Relaxed structures: YNb2Al4

One point defect at a time was put into YNb2Al4: Y-on-Al antisite; Nb-on-Al antisite; Al-on-Nb antisite. The perfect cell has 28 atoms. Its lattice was held, and the atoms relaxed.

A neutral Y-on-Al antisite in YNb2Al4 (I4/mmm), 28-atom cell, relaxed in r2SCAN:
{"group": "Imm2", "cell": {"a": 9.74, "b": 10.942, "c": 9.74}, "sites": [["Al", "2a", 0, 0, 0.6737], ["Al", "2b", 0, 0.5, 0.3117], ["Al", "2b", 0, 0.5, 0.6979], ["Al", "4c", 0.1942, 0.5, 0.5029], ["Al", "4c", 0.2059, 0, 0.5036], ["Al", "4d", 0, 0.2528, 0.8093], ["Al", "4d", 0, 0.2586, 0.1937], ["Al", "8e", 0.193, 0.2509, 0.0014], ["Nb", "8e", 0.2453, 0.371, 0.7499], ["Nb", "8e", 0.2477, 0.1232, 0.7529], ["Y", "2a", 0, 0, 0.2946], ["Y", "2a", 0, 0, 0.9737], ["Y", "2b", 0, 0.5, 0.0055], ["Y", "4d", 0, 0.2539, 0.5035]]}

A neutral Y-on-Al antisite in YNb2Al4 (I4/mmm), 28-atom cell, relaxed in PBEsol:
{"group": "Imm2", "cell": {"a": 9.695, "b": 10.836, "c": 9.695}, "sites": [["Al", "2a", 0, 0, 0.6748], ["Al", "2b", 0, 0.5, 0.3111], ["Al", "2b", 0, 0.5, 0.6986], ["Al", "4c", 0.194, 0.5, 0.5034], ["Al", "4c", 0.2056, 0, 0.5028], ["Al", "4d", 0, 0.2528, 0.8086], ["Al", "4d", 0, 0.2594, 0.1946], ["Al", "8e", 0.1933, 0.2507, 0.0016], ["Nb", "8e", 0.2458, 0.3708, 0.7502], ["Nb", "8e", 0.2476, 0.123, 0.753], ["Y", "2a", 0, 0, 0.2927], ["Y", "2a", 0, 0, 0.9735], ["Y", "2b", 0, 0.5, 0.0052], ["Y", "4d", 0, 0.2534, 0.5033]]}

A neutral Nb-on-Al antisite in YNb2Al4 (I4/mmm), 28-atom cell, relaxed in r2SCAN:
{"group": "Imm2", "cell": {"a": 9.74, "b": 10.942, "c": 9.74}, "sites": [["Al", "2a", 0, 0, 0.689], ["Al", "2b", 0, 0.5, 0.31], ["Al", "2b", 0, 0.5, 0.6962], ["Al", "4c", 0.1921, 0.5, 0.5011], ["Al", "4c", 0.1928, 0, 0.4998], ["Al", "4d", 0, 0.2508, 0.1955], ["Al", "4d", 0, 0.2526, 0.8069], ["Al", "8e", 0.1936, 0.2511, 0.0006], ["Nb", "2a", 0, 0, 0.29], ["Nb", "8e", 0.2475, 0.1261, 0.2518], ["Nb", "8e", 0.2484, 0.1231, 0.7514], ["Y", "2a", 0, 0, 0.9881], ["Y", "2b", 0, 0.5, 0.005], ["Y", "4d", 0, 0.2488, 0.4999]]}

A neutral Nb-on-Al antisite in YNb2Al4 (I4/mmm), 28-atom cell, relaxed in PBEsol:
{"group": "Imm2", "cell": {"a": 9.695, "b": 10.836, "c": 9.695}, "sites": [["Al", "2a", 0, 0, 0.6916], ["Al", "2b", 0, 0.5, 0.3091], ["Al", "2b", 0, 0.5, 0.6968], ["Al", "4c", 0.1919, 0.5, 0.5012], ["Al", "4c", 0.1924, 0, 0.4998], ["Al", "4d", 0, 0.2517, 0.196], ["Al", "4d", 0, 0.2527, 0.8062], ["Al", "8e", 0.1939, 0.251, 0.0005], ["Nb", "2a", 0, 0, 0.2888], ["Nb", "8e", 0.2469, 0.1261, 0.2518], ["Nb", "8e", 0.2484, 0.1231, 0.7512], ["Y", "2a", 0, 0, 0.9896], ["Y", "2b", 0, 0.5, 0.0045], ["Y", "4d", 0, 0.248, 0.4996]]}

A neutral Al-on-Nb antisite in YNb2Al4 (I4/mmm), 28-atom cell, relaxed in r2SCAN:
{"group": "I-42m", "cell": {"a": 9.74, "c": 10.942}, "sites": [["Al", "2b", 0, 0, 0.5], ["Al", "16j", 0.0557, 0.2488, 0.1269], ["Al", "16j", 0.0569, 0.2522, 0.6284], ["Nb", "2a", 0, 0, 0], ["Nb", "4c", 0, 0.5, 0], ["Nb", "4d", 0, 0.5, 0.25], ["Nb", "4e", 0, 0, 0.2536], ["Y", "8i", 0.2493, 0.2493, 0.8758]]}

A neutral Al-on-Nb antisite in YNb2Al4 (I4/mmm), 28-atom cell, relaxed in PBEsol:
{"group": "I-42m", "cell": {"a": 9.695, "c": 10.836}, "sites": [["Al", "2b", 0, 0, 0.5], ["Al", "16j", 0.055, 0.2488, 0.1265], ["Al", "16j", 0.0562, 0.252, 0.6281], ["Nb", "2a", 0, 0, 0], ["Nb", "4c", 0, 0.5, 0], ["Nb", "4d", 0, 0.5, 0.25], ["Nb", "4e", 0, 0, 0.2528], ["Y", "8i", 0.2491, 0.2491, 0.8755]]}
